Relaxed surfaces of AlLaGa2N4 (P3121)

Miller indices refer to the conventional cell with roughly a = 5.2 Å, c = 12.9 Å. A slab's termination, or an adsorbate's site, needn't be the most stable one. Unless it was free, the lattice is the bulk crystal's, which may come from another functional.

A (0001) slab (6 Al, 12 Ga, 6 La and 24 N atoms), relaxed in r2SCAN:
48
Lattice="5.2627 0 0 0 9.1153 0 0 0 28.4089" pbc="T T F"
La 3.034 0.026 7.918
N 1.758 1.977 8.346
N 4.033 7.132 8.562
Ga 3.137 2.812 9.213
Ga 0.475 7.156 9.245
Al 0.788 1.333 9.831
N 4.166 1.142 9.878
Al 3.324 5.962 9.888
N 1.514 8.672 9.87
N 3.986 4.21 10.06
N 1.467 5.777 10.062
Ga 0.55 4.318 10.817
Ga 3.288 8.86 10.933
N 1.19 2.488 11.309
N 3.852 7.049 11.403
La 3.804 2.74 12.155
La 1.188 7.256 12.169
N 2.633 0.275 12.717
N 5.254 4.783 12.743
Ga 1.313 1.65 13.115
Ga 3.957 6.171 13.146
Al 3.801 0.006 14.204
N 4.956 1.512 14.182
N 2.325 3.046 14.227
Al 1.169 4.552 14.205
N 2.312 6.068 14.17
N 4.943 7.605 14.238
Ga 3.944 2.908 15.294
Ga 1.326 7.502 15.263
N 0.002 4.283 15.692
N 2.623 8.89 15.666
La 3.82 6.417 16.24
La 1.173 1.818 16.254
N 1.22 6.624 17.006
N 3.821 2.07 17.1
Ga 0.657 4.813 17.476
Ga 3.182 0.24 17.591
N 1.355 0.347 18.349
N 4.099 7.896 18.347
N 1.534 3.416 18.53
N 4.145 5.001 18.539
Al 0.692 7.71 18.521
Al 3.419 3.225 18.578
Ga 0.506 1.745 19.196
Ga 3.106 6.517 19.164
N 1.402 6.541 19.847
N 4.389 2.581 20.063
La 0.403 4.532 20.491

A (0001) slab (3 Al, 6 Ga, 3 La and 12 N atoms), relaxed in r2SCAN with the first 8 atoms held:
24
Lattice="5.2627 0 0 -2.6314 4.5577 0 0 0 27.9725" pbc="T T F"
N -0.086 4.325 12.076
La 1.077 1.865 12.747
N 3.789 2.088 13.418
Ga 3.228 0.269 13.854
N 1.518 3.461 14.845
N 1.506 0.415 14.906
Al -1.866 3.231 14.875
Ga 0.785 1.897 15.896
N 0.979 2.671 7.994
La -1.432 2.825 8.441
N 2.411 0.137 9.194
Ga 1.243 1.674 9.602
Al 3.706 0.005 10.579
N -0.438 1.527 10.572
N 2.238 3.058 10.67
Ga -1.381 2.935 11.624
N -1.058 2.334 16.355
La 3.14 0.023 16.933
N 1.589 2.277 17.756
Ga 3.476 2.605 18.244
Al 0.74 1.153 18.97
N -0.983 4.135 18.991
N 4.203 0.972 19.062
Ga 0.719 4.022 19.955

A (11-22) slab (15 Al, 30 Ga, 15 La and 60 N atoms), relaxed in r2SCAN with the first 44 atoms held:
120
Lattice="9.1153 0 0 0 13.8109 0 0 0 28.0953" pbc="T T F"
N 1.512 2.051 11.835
N 7.603 2.108 11.858
N 2.088 5.079 11.914
N 8.7 11.203 11.969
N 5.654 11.255 12.003
Al 3.231 6.576 12.107
N 2.47 12.712 12.213
La 7.25 13.363 12.394
Ga 6.455 7.512 12.514
N 4.325 3.31 12.686
La 0 8.653 12.652
N 4.973 6.322 12.803
N 8.019 6.261 12.791
Ga 1.628 0.509 12.977
Al 4.558 1.511 13.227
N 2.321 7.621 13.397
Ga 2.661 9.56 13.358
Al 5.884 10.511 13.729
Ga 7.487 2.397 13.755
N 6.795 8.861 13.908
La 1.865 3.487 14.016
Ga 4.826 4.694 13.994
Ga 8.847 11.52 13.961
N 0.233 13.423 14.008
N 6.07 1.049 14.267
N 3.046 1.105 14.291
N 6.646 4.077 14.346
N 4.142 10.201 14.402
N 1.097 10.252 14.436
Al 7.789 5.573 14.54
N 7.027 11.709 14.646
La 2.693 12.36 14.827
Ga 1.897 6.51 14.947
N 8.883 2.307 15.119
La 4.558 7.65 15.085
N 0.415 5.319 15.236
N 3.461 5.258 15.224
Ga 6.186 13.318 15.41
Al 0 0.508 15.66
N 6.878 6.618 15.829
Ga 7.218 8.557 15.79
Ga 2.929 1.395 16.188
Al 1.326 9.508 16.162
N 2.237 7.858 16.341
N 4.084 5.217 7.943
N 2.721 9.493 8.573
Al 4.523 3.653 8.687
Ga 2.448 11.282 8.797
Ga 7.46 4.39 9.04
La 1.987 5.317 9.044
Ga 4.855 6.408 9.093
N 6.6 10.641 9.118
Al 5.864 12.259 9.118
N 0.343 1.351 9.325
N 6.115 3.097 9.331
N 6.728 6.136 9.324
Ga 8.748 13.487 9.28
N 4.047 12.265 9.424
N 3.041 3.109 9.512
N 1.048 12.256 9.563
N 6.923 13.595 9.724
La 2.521 0.671 9.804
Al 7.797 7.496 9.882
Ga 1.957 8.504 9.987
La 4.663 9.592 10.057
N 8.894 4.255 10.234
N 0.459 7.273 10.216
N 3.518 7.143 10.27
Ga 6.212 1.453 10.394
Al 0.012 2.421 10.761
Ga 7.252 10.569 10.885
N 6.956 8.592 11.031
Al 1.31 11.504 11.307
Ga 2.922 3.369 11.361
Ga 0.303 5.681 11.519
N 2.188 9.824 11.478
Ga 4.26 12.569 11.471
N 4.828 0.648 11.551
La 6.426 4.42 11.705
La 6.397 2.526 16.383
Ga 0.331 3.698 16.402
Ga 4.265 10.492 16.409
N 4.814 12.38 16.458
N 1.505 0.049 16.726
N 7.559 0.145 16.699
N 2.156 3.1 16.781
N 8.701 9.173 16.816
N 5.659 9.245 16.874
Al 3.292 4.584 16.962
N 2.431 10.677 17.124
La 7.273 11.29 17.067
Ga 6.47 5.522 17.33
N 5.027 4.309 17.63
N 8.076 4.305 17.591
N 4.368 1.203 17.66
La 9.1 6.691 17.689
Ga 1.607 12.315 17.915
Ga 2.664 7.64 18.232
Al 4.509 13.135 18.173
N 2.458 5.663 18.356
Ga 7.032 0.437 18.507
Al 5.889 8.526 18.646
N 6.611 6.762 18.78
Ga 8.896 9.531 18.831
Ga 4.904 2.715 18.868
N 0.052 11.518 18.92
N 6.761 2.173 19.1
Al 8.185 3.271 19.085
N 6.182 12.721 19.115
N 3.015 12.7 19.196
La 2.211 1.246 19.257
N 4.144 8.239 19.288
N 1.21 8.435 19.263
Ga 2.028 4.16 19.463
N 7.079 9.749 19.452
La 2.77 10.231 19.704
La 4.703 5.873 19.768
N 0.631 3.033 19.859
Ga 7.409 11.533 19.871
N 3.572 3.24 20.051

A (10-10) slab (9 Al, 18 Ga, 9 La and 36 N atoms), relaxed in r2SCAN with the first 34 atoms held:
72
Lattice="5.2627 0 0 0 12.7689 0 0 0 30.141" pbc="T T F"
Ga 3.882 9.534 12.141
Ga 3.416 3.235 12.41
La 3.708 6.384 12.378
N 1.157 5.714 12.601
N 4.191 1.457 12.75
N 1.56 2.799 12.833
N 3.789 11.312 12.982
Ga 0.785 1.021 13.174
La 1.077 10.641 13.206
Ga 1.25 7.492 13.442
N 4.869 8.482 13.558
Al 0.766 4.256 13.744
N 4.15 4.287 13.974
N 1.506 0.03 14.655
N 2.545 7.055 14.838
Ga 3.228 11.748 14.802
La 3.109 2.128 15.07
Al 3.731 8.513 15.07
Ga 3.228 5.277 15.339
N 2.545 9.97 15.303
N 1.506 4.226 15.486
N 4.15 12.738 16.167
Al 0.766 0 16.397
N 4.869 8.543 16.583
Ga 1.25 9.534 16.699
La 1.077 6.384 16.935
Ga 0.785 3.235 16.967
N 3.789 5.714 17.159
N 1.56 1.457 17.308
N 4.191 2.799 17.391
N 1.157 11.312 17.54
Ga 3.416 1.021 17.731
La 3.708 10.641 17.763
Ga 3.882 7.492 18
La 1.078 6.18 7.908
N 3.831 5.693 8.047
N 2.071 8.053 8.931
Ga 3.698 7.302 9.135
Al 3.285 4.548 9.347
N 1.491 4.341 9.404
N 4.217 0.288 10.128
N 5.138 7.039 10.323
La 0.471 2.031 10.449
Al 1.131 8.496 10.468
Ga 0.181 11.74 10.473
Ga 0.615 5.244 10.818
N 0.019 9.943 10.833
N 4.178 4.123 10.88
N 1.482 12.727 11.611
Al 3.354 0.034 11.803
N 2.271 8.493 12.006
N 2.266 8.495 18.101
Al 3.314 4.242 18.29
N 1.444 4.313 18.516
N 4.119 0.006 19.245
N 0.03 7.045 19.312
Ga 0.596 11.752 19.394
La 0.466 2.154 19.559
Ga 0.232 5.264 19.719
Al 1.173 8.48 19.654
N 5.223 9.938 19.812
N 4.081 4.088 20.03
N 1.53 12.696 20.908
Ga 3.778 9.692 20.983
Al 3.457 12.7 21.069
N 2.181 8.83 21.157
Ga 3.326 3.072 21.432
N 1.539 2.953 21.716
N 4.253 1.468 21.798
N 3.813 11.192 22.119
Ga 0.795 1.329 22.189
La 1.27 10.61 22.274

A (11-20) slab (12 Al, 24 Ga, 12 La and 48 N atoms), relaxed in r2SCAN with the first 36 atoms held:
96
Lattice="9.1153 0 0 0 12.7689 0 0 0 26.0474" pbc="T T F"
N 7.027 1.457 11.013
N 2.088 7.055 11.013
Ga 6.186 3.235 11.105
Ga 2.929 5.277 11.105
N 1.097 0.03 11.374
N 4.973 8.543 11.361
N 8.019 8.482 11.374
N 2.321 9.97 11.415
N 6.795 11.312 11.415
N 4.142 12.738 11.361
N 1.512 4.226 12.093
N 7.603 4.287 12.093
N 4.79 2.799 12.401
N 4.325 5.714 12.401
La 4.558 10.641 12.965
Ga 4.289 1.021 13.083
Ga 4.826 7.492 13.083
Al 1.326 0 13.252
Al 7.789 8.513 13.252
Ga 1.897 9.534 13.272
Ga 7.218 11.748 13.272
N 2.47 1.457 13.644
La 7.25 2.128 13.563
Al 4.558 4.256 13.586
La 1.865 6.384 13.563
N 6.646 7.055 13.644
Ga 1.628 3.235 13.737
Ga 7.487 5.277 13.737
N 5.654 0.03 14.005
N 0.415 8.543 13.993
N 3.461 8.482 14.005
N 6.878 9.97 14.047
N 2.237 11.312 14.047
N 8.7 12.738 13.993
N 6.07 4.226 14.725
N 3.046 4.287 14.725
Ga 4.317 1.545 7.984
Ga 4.798 6.968 7.984
Ga 1.486 3.098 8.248
Ga 7.629 5.415 8.248
La 7.397 2.321 8.319
La 1.719 6.192 8.319
N 2.486 1.378 8.421
N 6.629 7.135 8.421
Al 7.75 8.541 8.367
Ga 2.072 9.413 8.411
Ga 7.044 11.869 8.411
Al 1.366 12.741 8.367
Al 4.558 4.256 8.492
N 8.675 0.073 8.631
N 0.44 8.439 8.631
N 5.695 0.361 8.697
N 3.421 8.152 8.697
N 7.01 10.088 8.841
N 2.106 11.194 8.841
N 6.144 4.201 9.425
N 2.971 4.312 9.425
N 0.237 2.766 9.836
N 8.878 5.746 9.836
Ga 8.822 1.058 10.545
Ga 0.293 7.455 10.545
La 0 10.641 10.537
Al 5.846 0.056 10.658
Al 3.269 8.457 10.658
Ga 6.396 9.561 10.659
Ga 2.719 11.721 10.659
La 2.635 2.175 10.989
Al 0 4.256 10.984
La 6.481 6.337 10.989
N 0.175 2.816 14.984
N 8.94 5.696 14.984
Ga 8.819 1.026 15.725
Ga 0.296 7.486 15.725
Al 5.817 0.003 15.908
Al 3.299 8.51 15.908
Ga 6.458 9.463 15.863
La 0 10.641 15.915
Ga 2.657 11.818 15.863
N 6.964 1.453 16.117
N 2.152 7.06 16.117
Al 0 4.256 16.248
Ga 6.633 3.258 16.312
Ga 2.483 5.255 16.312
La 2.575 2.002 16.444
La 6.541 6.511 16.444
N 4.095 0.042 16.636
N 1.113 0.113 16.551
N 8.002 8.4 16.551
N 5.021 8.471 16.636
N 2.58 10.077 16.666
N 6.536 11.204 16.666
N 1.554 4.009 17.277
N 7.561 4.503 17.277
La 4.558 10.641 17.86
N 4.39 3.736 19.333
N 4.726 4.776 19.333
